Relaxed crystal structures

Sc5O2 (C2/c), relaxed in r2SCAN+rVV10:
{"group": "C2/c", "cell": {"a": 14.143, "b": 5.493, "c": 6.186, "beta": 105.03}, "sites": [["Sc", "4e", 0, 0.091, 0.25], ["Sc", "8f", 0.1009, 0.4247, 0.9699], ["Sc", "8f", 0.2021, 0.0725, 0.6402], ["O", "8f", 0.1529, 0.2437, 0.3086]]}

Sc5O2 (C2/m), relaxed in r2SCAN+rVV10:
{"group": "C2/m", "cell": {"a": 10.841, "b": 3.293, "c": 7.943, "beta": 123.68}, "sites": [["Sc", "2a", 0, 0, 0], ["Sc", "4i", 0.2039, 0, 0.7857], ["Sc", "4i", 0.3914, 0, 0.6096], ["O", "4i", 0.2012, 0, 0.2938]]}

Sc5O2 (C2/c), relaxed in LDA:
{"group": "C2/c", "cell": {"a": 13.891, "b": 5.423, "c": 5.975, "beta": 104.52}, "sites": [["Sc", "4e", 0, 0.0938, 0.25], ["Sc", "8f", 0.1026, 0.4273, 0.9642], ["Sc", "8f", 0.2028, 0.0679, 0.6389], ["O", "8f", 0.1512, 0.2467, 0.3044]]}

Sc5O2 (C2/m), relaxed in LDA:
{"group": "C2/m", "cell": {"a": 10.581, "b": 3.21, "c": 7.764, "beta": 122.55}, "sites": [["Sc", "2a", 0, 0, 0], ["Sc", "4i", 0.2063, 0, 0.7901], ["Sc", "4i", 0.3914, 0, 0.606], ["O", "4i", 0.1993, 0, 0.2949]]}

LiSc4O5 (I4/m), relaxed in r2SCAN+rVV10:
{"group": "I4/m", "cell": {"a": 6.909, "c": 4.362}, "sites": [["Li", "2a", 0, 0, 0], ["Sc", "8h", 0.2029, 0.3971, 0], ["O", "2b", 0, 0, 0.5], ["O", "8h", 0.096, 0.7033, 0]]}

Sc2BiO (P63/mmc), relaxed in r2SCAN+rVV10:
{"group": "P6_3/mmc", "cell": {"a": 3.421, "c": 13.739}, "sites": [["Sc", "4f", "1/3", "2/3", 0.0813], ["Bi", "2d", "1/3", "2/3", 0.75], ["O", "2a", 0, 0, 0]]}
